Relaxed structures: Pm-3m RuAl(110) on Pm-3n Mo3Ga(110)

3 cells of RuAl(110) on 1 of Mo3Ga(110), with [1-11] along [001]; the film is strained by −4.3% and −4.3% in the plane and +3.2% along its normal. The learned potential PET-MAD placed the film on the substrate, for up to three pairs of terminations. DFT then relaxed up to 6 Å on each side of the interface, with the rest of the substrate held and the rest of the film rigid, and the same atoms of each slab alone.

The interface (18 Al, 8 Ga, 24 Mo and 18 Ru atoms), relaxed in r2SCAN+rVV10:
68
Lattice="4.9352 0 0 0 6.9794 0 0 0 40.32" pbc="T T F"
Ga 2.467 3.519 7.36
Ga 0.009 6.951 7.357
Mo 4.933 4.271 8.148
Mo 2.474 6.199 8.153
Mo 1.235 1.746 9.053
Mo 3.706 1.745 9.052
Mo 2.47 4.431 9.861
Mo 0.003 6.039 9.857
Ga 2.471 0.002 10.748
Ga 0.003 3.489 10.748
Mo 0.001 0.881 11.598
Mo 2.47 2.61 11.6
Mo 1.234 5.234 12.47
Mo 3.701 5.234 12.47
Mo 2.468 0.872 13.342
Mo 0 2.617 13.342
Ga 0 0 14.214
Ga 2.468 3.49 14.214
Mo 0 4.371 15.071
Mo 2.468 6.099 15.071
Mo 3.702 1.745 15.941
Mo 1.234 1.745 15.954
Mo 2.472 4.377 16.834
Mo 4.931 6.094 16.833
Ga 2.457 0.004 17.67
Ga 0.012 3.487 17.67
Mo 4.928 0.849 18.568
Mo 2.477 2.642 18.567
Mo 1.235 5.236 19.447
Mo 3.702 5.236 19.412
Mo 2.446 0.869 20.236
Mo 0.023 2.622 20.235
Al 2.553 3.73 21.398
Al 4.851 6.742 21.398
Ru 0.138 4.306 22.07
Ru 2.33 6.167 22.07
Ru 3.702 1.746 22.369
Al 1.235 1.746 22.476
Ru 3.706 5.239 24.238
Ru 0.349 0.512 24.37
Ru 2.121 2.982 24.369
Al 1.238 5.237 24.379
Al 2.813 0.57 24.465
Al 4.592 2.925 24.465
Al 1.236 1.749 26.517
Ru 3.703 1.748 26.563
Ru 0.431 4.085 26.557
Al 2.904 4.084 26.556
Ru 2.041 6.391 26.558
Al 4.502 6.392 26.558
Ru 0.413 0.585 28.735
Al 2.88 0.585 28.721
Ru 2.058 2.912 28.735
Al 4.525 2.911 28.721
Al 1.235 5.238 28.721
Ru 3.703 5.238 28.735
Al 1.236 1.748 30.891
Ru 3.703 1.748 30.876
Ru 0.413 4.075 30.876
Al 2.881 4.074 30.891
Ru 2.058 6.401 30.876
Al 4.526 6.401 30.891
Ru 0.417 0.587 33.045
Al 2.883 0.586 33.026
Ru 2.062 2.913 33.045
Al 4.528 2.913 33.026
Al 1.238 5.239 33.026
Ru 3.707 5.239 33.045

The strained slab of Pm-3m RuAl(110) alone (18 Al and 18 Ru atoms), relaxed in r2SCAN+rVV10:
36
Lattice="4.9352 0 0 0 6.9794 0 0 0 24" pbc="T T F"
Al 1.237 1.75 6.589
Ru 3.704 1.75 6.576
Ru 0.414 4.076 6.575
Al 2.881 4.076 6.589
Ru 2.059 6.403 6.575
Al 4.527 6.403 6.589
Ru 0.414 0.586 8.743
Al 2.882 0.586 8.748
Ru 2.059 2.913 8.743
Al 4.526 2.913 8.749
Al 1.236 5.239 8.748
Ru 3.704 5.239 8.743
Al 1.236 1.749 10.909
Ru 3.704 1.749 10.902
Ru 0.414 4.076 10.902
Al 2.881 4.076 10.909
Ru 2.058 6.402 10.902
Al 4.526 6.402 10.909
Ru 0.414 0.586 13.088
Al 2.88 0.586 13.075
Ru 2.059 2.912 13.088
Al 4.525 2.912 13.075
Al 1.235 5.238 13.075
Ru 3.704 5.239 13.088
Al 1.236 1.749 15.244
Ru 3.704 1.749 15.229
Ru 0.414 4.075 15.229
Al 2.881 4.075 15.244
Ru 2.059 6.402 15.229
Al 4.526 6.401 15.244
Ru 0.417 0.587 17.398
Al 2.883 0.587 17.379
Ru 2.062 2.914 17.398
Al 4.528 2.913 17.379
Al 1.238 5.24 17.379
Ru 3.707 5.24 17.398

The interface (18 Al, 8 Ga, 24 Mo and 18 Ru atoms), relaxed in r2SCAN+rVV10:
68
Lattice="4.9352 0 0 0 6.9794 0 0 0 40.32" pbc="T T F"
Ga 0.004 6.944 7.138
Mo 0.009 4.324 8.035
Mo 2.47 6.276 8.006
Mo 1.218 1.7 8.912
Mo 3.719 1.7 8.907
Mo 2.466 4.39 9.531
Mo 0 6.036 9.672
Ga 0 3.481 10.571
Ga 2.469 6.954 10.592
Mo 0.001 0.882 11.43
Mo 2.468 2.626 11.396
Mo 1.235 5.224 12.292
Mo 3.698 5.224 12.293
Mo 2.468 0.872 13.153
Mo 0 2.617 13.153
Ga 0 0 14.025
Ga 2.468 3.49 14.025
Mo 0 4.362 14.898
Mo 2.468 6.107 14.898
Mo 1.226 1.735 15.761
Mo 3.704 1.733 15.764
Mo 2.458 4.386 16.626
Mo 0.005 6.094 16.651
Ga 4.917 3.495 17.517
Ga 2.478 6.956 17.494
Mo 2.438 2.519 18.277
Mo 4.923 0.883 18.493
Mo 1.234 5.321 19.249
Mo 3.725 5.289 19.286
Mo 2.442 0.819 20.122
Mo 4.915 2.743 20.102
Ga 2.421 3.405 20.585
Ru 4.793 6.958 21.369
Al 0.689 4.652 22.303
Ru 3.217 4.718 22.338
Ru 1.365 2.212 22.425
Al 3.85 2.175 22.532
Al 2.296 6.931 22.566
Al 2.281 3.455 24.536
Ru 4.745 3.458 24.542
Ru 1.439 5.759 24.548
Al 0.595 1.108 24.611
Al 3.913 5.777 24.604
Ru 3.067 1.119 24.652
Ru 1.454 2.288 26.745
Ru 3.067 4.606 26.748
Al 3.931 2.299 26.777
Al 0.6 4.602 26.76
Al 2.247 6.922 26.788
Ru 4.721 6.931 26.756
Al 0.61 1.122 28.929
Ru 3.078 1.122 28.942
Al 2.255 3.448 28.929
Ru 4.723 3.449 28.942
Ru 1.433 5.775 28.942
Al 3.9 5.775 28.929
Ru 1.433 2.285 31.083
Al 3.901 2.285 31.098
Al 0.611 4.611 31.098
Ru 3.078 4.612 31.083
Al 2.256 6.938 31.098
Ru 4.723 6.938 31.083
Al 0.612 1.123 33.234
Al 2.257 3.45 33.234
Al 3.902 5.776 33.234
Ru 3.082 1.123 33.253
Ru 4.727 3.45 33.253
Ru 1.437 5.776 33.253

The interface (18 Al, 8 Ga, 24 Mo and 18 Ru atoms), relaxed in r2SCAN+rVV10:
68
Lattice="4.9352 0 0 0 6.9794 0 0 0 38.4" pbc="T T F"
Mo 0.242 4.204 6.512
Mo 2.696 6.259 6.516
Mo 1.195 1.71 7.389
Mo 3.667 1.786 7.389
Mo 2.458 4.4 7.976
Mo 4.923 6.07 7.973
Ga 4.932 3.509 9.038
Ga 2.463 6.964 9.036
Mo 0 0.866 9.861
Mo 2.469 2.624 9.862
Mo 1.236 5.236 10.731
Mo 3.702 5.235 10.732
Mo 2.468 0.872 11.593
Mo 0 2.617 11.593
Ga 0 0 12.465
Ga 2.468 3.49 12.465
Mo 0 4.362 13.337
Mo 2.468 6.107 13.337
Mo 1.233 1.744 14.203
Mo 3.701 1.745 14.203
Mo 2.469 4.38 15.095
Mo 0.001 6.088 15.095
Ga 0 3.495 15.947
Ga 2.47 6.971 15.947
Mo 0.011 0.934 16.781
Mo 2.457 2.552 16.78
Mo 1.235 5.231 17.693
Mo 3.702 5.232 17.666
Mo 2.533 0.783 18.606
Mo 4.875 2.703 18.609
Ga 0.09 0.091 19.205
Ga 2.383 3.393 19.205
Ru 2.005 6.357 20.845
Ru 3.706 1.737 20.902
Ru 0.475 4.095 20.854
Al 1.239 1.736 21.157
Al 2.949 4.105 21.429
Al 4.467 6.347 21.428
Al 2.879 0.573 23.238
Al 4.535 2.898 23.239
Ru 0.426 0.59 23.298
Ru 2.054 2.882 23.299
Al 1.24 5.226 23.295
Ru 3.708 5.226 23.399
Ru 3.708 1.735 25.437
Al 1.24 1.735 25.506
Al 2.865 4.046 25.522
Ru 0.404 4.058 25.462
Ru 2.076 6.391 25.462
Al 4.551 6.404 25.522
Ru 0.418 0.572 27.667
Al 2.885 0.572 27.654
Ru 2.063 2.899 27.667
Al 4.529 2.898 27.654
Al 1.239 5.225 27.654
Ru 3.708 5.225 27.667
Al 1.24 1.735 29.823
Ru 3.708 1.735 29.808
Ru 0.418 4.062 29.808
Al 2.885 4.061 29.823
Ru 2.063 6.388 29.808
Al 4.53 6.388 29.823
Ru 0.422 0.574 31.977
Al 2.887 0.573 31.959
Ru 2.067 2.9 31.977
Al 4.532 2.9 31.959
Al 1.242 5.226 31.959
Ru 3.712 5.226 31.977
